Relaxed surfaces of AlWO4 (I41md)

Miller indices refer to the conventional cell with roughly a = 6.4 Å, c = 6.0 Å. A slab's termination, or an adsorbate's site, needn't be the most stable one. Unless it was free, the lattice is the bulk crystal's, which may come from another functional.

A (100) slab with N added as an adsorbate (6 Al, 1 N, 24 O and 6 W atoms, net moment 2.3 μB), relaxed in RPBE with the first 22 atoms held:
37
Lattice="6.1384 0 0 0 6.4171 0 0 0 23.754" pbc="T T F"
O 4.798 0 6.04
O 1.755 0 6.16
W 3.337 0 7.101
Al 0.227 0 7.178
O 0.141 1.972 7.201
O 3.125 2.004 7.213
O 0.141 4.445 7.201
O 3.125 4.413 7.213
Al 1.598 3.209 7.538
W 4.778 3.209 7.637
O 1.241 0 8.744
O 4.338 0 8.671
O 1.525 3.209 9.363
O 4.325 3.209 9.424
W 1.479 0 10.627
Al 4.389 0 10.627
O 2.946 1.256 10.627
O 5.824 1.314 10.627
Al 2.874 3.209 10.627
W 6.097 3.209 10.627
O 5.824 5.103 10.627
O 2.946 5.161 10.627
O 4.576 3.209 11.761
O 1.442 3.209 11.871
O 1.209 0 12.477
O 4.301 0 12.565
Al 1.529 3.209 13.725
O 0.105 1.937 14.041
O 3.022 1.983 13.983
O 3.022 4.435 13.983
O 0.105 4.48 14.041
Al 0.18 0 14.084
W 3.275 0 14.128
W 4.725 3.209 14.381
O 1.705 0 15.073
O 4.707 0 15.197
N 4.611 3.209 16.058

A (100) slab (6 Al, 24 O and 6 W atoms, net moment 3.9 μB), relaxed in RPBE with the first 22 atoms held:
36
Lattice="6.1384 0 0 0 6.4171 0 0 0 23.754" pbc="T T F"
O 4.798 0 6.04
O 1.755 0 6.16
W 3.337 0 7.101
Al 0.227 0 7.178
O 0.141 1.972 7.201
O 3.125 2.004 7.213
O 0.141 4.445 7.201
O 3.125 4.413 7.213
Al 1.598 3.209 7.538
W 4.778 3.209 7.637
O 1.241 0 8.744
O 4.338 0 8.671
O 1.525 3.209 9.363
O 4.325 3.209 9.424
W 1.479 0 10.627
Al 4.389 0 10.627
O 2.946 1.256 10.627
O 5.824 1.314 10.627
Al 2.874 3.209 10.627
W 6.097 3.209 10.627
O 5.824 5.103 10.627
O 2.946 5.161 10.627
O 4.326 3.209 11.831
O 1.526 3.209 11.892
O 1.242 0 12.51
O 4.341 0 12.586
W 4.772 3.209 13.618
Al 1.594 3.209 13.717
O 3.123 2.005 14.044
O 3.123 4.412 14.044
Al 0.222 0 14.072
O 0.138 1.972 14.052
O 0.138 4.445 14.052
W 3.334 0 14.155
O 1.749 0 15.092
O 4.794 0 15.217
